Relaxed crystal structures

Ba3IrO5 (Immm), relaxed in r2SCAN:
{"group": "Immm", "cell": {"a": 3.881, "b": 6.183, "c": 12.504}, "sites": [["Ba", "2a", 0, 0, 0], ["Ba", "4j", 0.5, 0, 0.2855], ["Ir", "2c", 0.5, 0.5, 0], ["O", "2d", 0.5, 0, 0.5], ["O", "8l", 0, 0.2368, 0.3815]]}

MgIrO4 (Cmmm), relaxed in r2SCAN:
{"group": "Cmmm", "cell": {"a": 6.392, "b": 6.555, "c": 3.097}, "sites": [["Mg", "2a", 0, 0, 0], ["Ir", "2c", 0.5, 0, 0.5], ["O", "4h", 0.2129, 0, 0.5], ["O", "4i", 0, 0.3132, 0]]}
